Relaxed surfaces of Ni3O8 (R-3)

Miller indices refer to the conventional cell with roughly a = 6.6 Å, c = 8.0 Å. A slab's termination, or an adsorbate's site, needn't be the most stable one. Unless it was free, the lattice is the bulk crystal's, which may come from another functional.

A (21-31) slab (18 Ni and 48 O atoms, net moment 7.2 μB), relaxed in r2SCAN with the first 28 atoms held:
66
Lattice="4.66 0 0 -0.1842 10.3352 0 0 0 28.1984" pbc="T T F"
O 2.655 1.071 11.798
O 0.212 2.831 11.862
O 4.048 5.539 12.136
Ni 4.551 0.942 12.329
Ni 2.129 6.11 12.329
O 0.21 6.68 12.521
O 4.046 9.389 12.795
O 1.787 0.813 12.86
O 2.589 3.499 13.251
Ni 4.488 4.035 13.372
O 1.728 4.571 13.493
O 2.53 7.257 13.885
O 0.086 9.017 13.95
O 4.106 1.39 14.224
Ni 2.188 1.96 14.416
Ni 4.425 7.128 14.416
O 0.269 2.531 14.608
O 4.105 5.239 14.882
O 1.661 6.999 14.947
O 2.463 9.685 15.338
Ni 4.363 10.221 15.46
O 1.786 0.422 15.581
O 2.588 3.108 15.972
O 0.145 4.867 16.037
O 3.981 7.576 16.311
Ni 4.484 2.979 16.503
Ni 2.062 8.146 16.503
O 0.143 8.717 16.695
O 1.612 6.497 6.88
O 2.588 5.5 6.962
Ni 4.464 6.078 7.226
O 4.047 3.423 7.983
Ni 2.209 4.027 8.215
O 0.27 4.534 8.322
O 1.673 2.246 8.679
O 4.035 7.237 8.657
O 2.682 1.261 8.97
Ni 4.49 1.975 9.211
O 2.605 5.197 9.724
O 0.105 6.928 9.748
O 3.942 9.666 10.07
Ni 4.499 5.053 10.247
Ni 2.077 10.266 10.285
O 0.311 0.461 10.406
O 4.154 3.198 10.71
O 1.72 4.939 10.79
O 2.516 7.621 11.139
Ni 4.405 8.186 11.264
O 1.641 8.697 11.348
O 4.176 1.028 16.984
O 1.715 2.856 17.041
O 2.544 5.58 17.411
Ni 4.44 6.086 17.535
O 1.668 6.646 17.682
O 0.188 0.657 18.096
O 2.417 9.301 18.085
O 4.013 3.434 18.365
Ni 2.161 4.033 18.517
Ni 4.366 9.181 18.549
O 0.226 4.533 18.749
O 4.043 7.319 19.044
O 1.543 9.027 19.085
O 2.58 4.888 20.226
O 0.042 6.99 20.185
Ni 4.494 5.137 20.571
O 1.576 4.815 21.194

A (3-1-21) slab (15 Ni and 40 O atoms, net moment 5.6 μB), relaxed in r2SCAN with the first 23 atoms held:
55
Lattice="4.645 0 0 0.173 10.3519 0 0 0 26.2117" pbc="T T F"
O 4.416 9.605 10.926
O 2.728 1.632 11.171
O 4.289 6.87 11.206
Ni 4.621 1.13 11.402
Ni 2.385 6.306 11.402
O 1.868 0.628 11.634
O 0.48 5.741 11.598
O 0.354 3.007 11.879
O 1.984 8.165 11.945
Ni 4.736 8.388 12.448
O 4.301 3.417 13.017
O 2.844 8.611 12.95
O 4.175 0.683 13.297
O 2.787 5.796 13.261
Ni 2.27 0.118 13.493
Ni 4.679 5.294 13.493
O 1.927 4.792 13.724
O 0.539 9.906 13.689
O 1.87 1.977 14.036
O 0.412 7.171 13.969
Ni 4.622 2.201 14.538
O 2.729 2.424 15.041
O 4.36 7.582 15.107
O 2.907 3.108 6.72
Ni 4.659 3.294 7.343
O 1.875 2.571 7.506
O 0.415 5.079 7.742
O 4.386 5.496 8.843
O 2.864 7.835 9.123
O 4.215 2.701 9.153
Ni 2.282 2.222 9.366
Ni 4.711 7.367 9.362
O 0.448 1.61 9.547
O 2.008 6.868 9.544
O 0.455 9.168 9.844
O 1.906 4.071 9.852
Ni 4.664 4.24 10.38
O 2.781 4.484 10.875
O 2.836 9.958 15.35
O 4.227 4.806 15.398
Ni 2.312 4.257 15.552
Ni 4.718 9.436 15.579
O 0.445 3.691 15.741
O 1.964 8.934 15.776
O 0.278 0.941 16.06
Ni 4.66 6.358 16.593
O 1.832 5.684 16.719
O 4.346 1.367 17.204
O 2.848 6.53 17.286
O 4.256 8.915 17.479
Ni 2.33 8.366 17.602
O 0.487 7.805 17.833
Ni 4.461 0.135 18.596
O 1.876 9.969 18.625
O 2.743 0.269 19.303

A (11-20) slab (12 Ni and 32 O atoms, net moment 5.7 μB), relaxed in r2SCAN with the first 16 atoms held:
44
Lattice="4.66 0 0 -0.1256 6.5285 0 0 0 27.7975" pbc="T T F"
O 4.239 3.256 11.396
Ni 2.322 0 12.003
O 0.403 0.602 12.003
O 4.115 5.926 12.003
O 0.279 3.272 12.609
O 2.722 1.585 13.11
O 1.795 5.443 13.598
Ni 4.618 1.632 13.655
O 2.656 4.35 13.711
Ni 4.555 4.896 13.655
O 1.854 1.679 14.199
O 4.172 6.52 14.701
O 4.173 2.662 15.307
Ni 2.255 3.264 15.307
O 0.336 3.866 15.307
O 0.337 0.008 15.913
O 1.698 5.148 6.672
O 2.679 4.241 7.099
Ni 4.556 4.896 7.163
O 4.11 6.438 8.163
O 4.151 2.643 8.727
O 0.36 3.807 8.708
Ni 2.306 3.301 8.761
O 0.186 6.492 9.293
O 2.684 4.878 9.833
O 1.846 2.14 10.248
Ni 4.607 1.625 10.334
O 2.72 1.052 10.401
Ni -0.083 4.882 10.372
O 1.797 4.948 10.922
O 2.647 4.837 16.419
Ni 4.62 1.604 16.95
O 1.853 2.183 16.91
O 2.729 1.092 17.028
Ni 4.533 4.922 16.966
O 1.775 4.948 17.514
O 4.299 3.238 17.952
O 0.418 0.55 18.6
O 4.092 5.909 18.585
Ni 2.223 6.508 18.577
O 4.425 3.269 19.284
O 2.768 0.981 20.158
Ni -0.006 1.677 20.157
O 1.688 1.549 20.88

A (0001) slab (12 Ni and 32 O atoms, net moment 4.4 μB), relaxed in r2SCAN with the first 18 atoms held:
44
Lattice="6.6082 0 0 3.2982 5.7411 0 0 0 24.0568" pbc="T T F"
O 6.008 1.605 10.054
O 8.808 4.376 10.055
O 5.015 5.425 10.052
O 3.311 1.894 10.576
Ni 1.658 2.843 11.172
Ni 4.962 2.843 11.172
Ni 6.611 5.714 11.172
O 6.614 3.793 11.768
O 4.909 0.262 12.292
O 1.116 1.31 12.289
O 3.916 4.081 12.29
O 2.206 0.543 12.705
O 5.021 1.591 12.702
O 2.704 3.513 12.703
O 6.615 3.801 13.226
Ni 6.617 1.88 13.822
Ni 4.962 4.751 13.822
Ni 8.266 4.751 13.822
O 3.912 0.213 7.082
O 1.698 2.214 7.116
O 4.472 3.117 7.088
O 6.064 5.515 7.379
O 5.451 2.381 7.459
O 8.385 3.433 7.497
O 9.88 5.731 7.974
Ni 1.583 0.908 8.53
Ni 5.014 0.9 8.545
Ni 3.316 3.867 8.515
O 3.34 1.873 9.118
O 7.213 2.183 9.63
O 4.896 4.096 9.628
O 7.724 5.151 9.629
O 3.309 5.695 14.516
O 3.929 0.208 14.901
O 1.549 2.175 14.916
O 4.458 3.256 14.916
O 5.578 2.488 15.374
O 8.262 3.53 15.372
O 6.018 5.348 15.373
O 3.309 5.686 16.044
Ni 1.815 0.967 16.363
Ni 4.852 1.031 16.362
Ni 3.276 3.611 16.364
O 3.317 1.863 17.101
